Relaxed surfaces of TiN2Cr2C (P-3m1)

Miller indices refer to the conventional cell with roughly a = 3.0 Å, c = 7.0 Å. A slab's termination, or an adsorbate's site, needn't be the most stable one. Unless it was free, the lattice is the bulk crystal's, which may come from another functional.

A (01-12) slab (5 C, 10 Cr, 10 N and 5 Ti atoms), relaxed in r2SCAN:
30
Lattice="3.0095 0 0 0 8.7862 0 0 0 23.2169" pbc="T T F"
C 1.505 4.412 7.368
N 1.505 7.391 7.398
N 1.505 1.443 7.475
Cr 0 3.026 7.482
Cr 0 5.766 7.522
Ti 0 8.719 7.559
N 0 0.11 9.491
Ti 1.505 1.592 9.467
N 0 3.024 9.495
Cr 1.505 4.555 9.484
C 0 5.954 9.499
Cr 1.505 7.298 9.586
N 1.505 1.663 11.589
Ti 0 3.093 11.609
N 1.505 4.523 11.629
Cr 0 6.103 11.562
C 1.505 7.486 11.609
Cr 0 0.083 11.657
Cr 1.505 7.675 13.633
C 0 0.232 13.719
Cr 1.505 1.631 13.735
N 0 3.163 13.724
N 0 6.076 13.727
Ti 1.505 4.595 13.752
Cr 0 0.421 15.697
Cr 0 3.16 15.737
N 1.505 4.743 15.744
Ti 0 6.253 15.66
N 1.505 7.582 15.821
C 1.505 1.774 15.85

A (01-13) slab (6 C, 12 Cr, 12 N and 6 Ti atoms, net moment 1.2 μB), relaxed in r2SCAN with the first 14 atoms held:
36
Lattice="3.0095 0 0 -1.5048 10.5433 0 0 0 24.7901" pbc="T T F"
Cr 0 6.806 10.446
N 1.505 5.273 10.847
Ti 0 3.866 11.107
N 1.505 2.459 11.367
Cr 0 0.925 11.768
C 0 10.104 11.981
Cr 1.505 8.739 12.195
N 0 7.205 12.595
Ti 1.505 5.799 12.855
N 0 4.392 13.116
Cr 1.505 2.858 13.516
C 0 1.493 13.73
Cr 1.505 0.129 13.943
N 1.505 9.138 14.344
N 1.505 1.197 7.46
Ti 1.505 10.512 7.775
N 0 9.03 7.95
C 0 6.251 8.449
Cr 1.505 7.631 8.359
Cr 1.505 4.941 8.818
Ti 1.505 2.038 9.13
N 0 3.423 9.103
N 0 0.513 9.634
Cr 0 9.53 10.018
C 1.505 8.166 10.238
Ti 0 7.686 14.603
N 1.505 6.283 14.906
Cr 0 4.796 15.186
C 1.505 3.377 15.563
Cr 0 1.972 15.706
N 1.505 0.465 16.094
Ti 1.505 9.661 16.208
N 0 8.225 16.613
Cr 1.505 6.814 16.829
Cr 1.505 4.221 17.308
C 0 5.399 17.283

A (01-11) slab (10 C, 20 Cr, 20 N and 10 Ti atoms), relaxed in r2SCAN:
60
Lattice="6.019 0 0 -1.5048 7.5378 0 0 0 26.9278" pbc="T T F"
Ti -0.005 0.478 7.498
N 1.382 1.605 7.862
N 4.63 1.603 7.863
Cr 3.014 2.89 8.274
Cr 0 3.026 8.496
C 4.514 4.305 8.546
C 1.512 4.312 8.563
Cr 0.015 5.543 9.092
Cr 3.006 5.474 9.111
N 4.507 7.103 9.214
N 1.505 7.052 9.455
Ti 1.581 0.826 9.781
Ti 4.417 0.809 9.776
N 3.009 2.296 10.181
N 0.003 2.364 10.27
Cr 1.498 3.779 10.63
Cr 4.528 3.785 10.628
C -0.001 5.15 11.027
C 3.015 5.13 11.017
Cr 1.508 6.408 11.492
Cr 4.515 6.44 11.45
N 1.5 0.423 11.835
N 4.517 0.426 11.829
Ti 0.004 1.805 12.217
Ti 3.005 1.785 12.266
N 1.512 3.183 12.662
N 4.509 3.192 12.662
Cr 0.004 4.71 13.046
Cr 3.008 4.705 13.037
C 4.513 6.041 13.436
C 1.507 6.016 13.491
Cr -0.004 7.347 13.882
Cr 3.011 7.352 13.89
N -0.006 1.336 14.265
N 3.016 1.327 14.265
Ti 1.501 2.713 14.71
Ti 4.519 2.734 14.661
N 0.005 4.096 15.093
N 3.008 4.093 15.099
Cr 4.512 5.649 15.435
Cr 1.505 5.616 15.477
C 0.002 6.907 15.9
C 3.004 6.927 15.91
Cr 0.007 0.74 16.297
Cr 2.996 0.734 16.3
N 1.502 2.155 16.657
N 4.516 2.223 16.746
Ti -0.076 3.693 17.146
Ti 3.108 3.709 17.151
N 4.515 5.004 17.472
N 1.513 4.954 17.713
Cr -0.014 6.514 17.835
Cr 3.014 6.583 17.816
C -0.006 0.207 18.364
C 3.01 0.214 18.381
Cr 1.506 1.493 18.431
Cr 4.511 1.629 18.653
N 0.124 2.914 19.066
N 2.894 2.916 19.064
Ti 1.511 4.041 19.429

A (11-22) slab (8 C, 16 Cr, 16 N and 8 Ti atoms), relaxed in r2SCAN:
48
Lattice="5.2126 0 0 0 7.6866 0 0 0 25.2825" pbc="T T F"
N 1.077 4.853 7.473
Cr 3.765 0.966 7.696
C 5.2 2.023 7.809
Ti 2.629 5.768 7.982
N 4.339 6.985 8.248
Cr 1.627 3.13 8.302
Cr 0.852 0.499 8.799
N 3.439 4.285 8.797
Ti 0.043 5.322 8.966
C 2.596 1.482 9.129
Cr 4.318 2.601 9.646
N 1.74 6.384 9.608
N 0.863 3.645 10.081
Cr 3.463 7.599 10.155
C 5.206 0.895 10.555
Ti 2.63 4.774 10.649
Cr 1.732 1.907 11
N 4.332 5.797 11.051
N 3.467 3.1 11.502
Cr 0.86 7.021 11.53
Ti 5.208 4.199 11.922
C 2.603 0.313 11.953
Cr 4.338 1.301 12.366
N 1.724 5.22 12.422
N 0.884 2.502 12.861
Cr 3.482 6.421 12.918
C 0.005 7.408 13.33
Ti 2.613 3.523 13.362
Cr 1.748 0.701 13.754
N 4.353 4.623 13.782
N 3.489 1.925 14.232
Cr 0.876 5.815 14.284
Ti 5.19 2.949 14.635
C 2.615 6.827 14.729
Cr 4.357 0.123 15.128
N 1.744 4.076 15.203
Cr 3.502 5.121 15.638
N 0.868 1.338 15.676
C 0.012 6.24 16.155
Ti 2.564 2.4 16.317
N 4.381 3.437 16.487
Cr 1.756 7.223 16.484
N 3.481 0.737 17.036
Cr 0.981 4.592 16.982
Ti 5.191 1.954 17.301
C 2.62 5.7 17.475
Cr 4.055 6.756 17.588
N 1.531 2.87 17.811
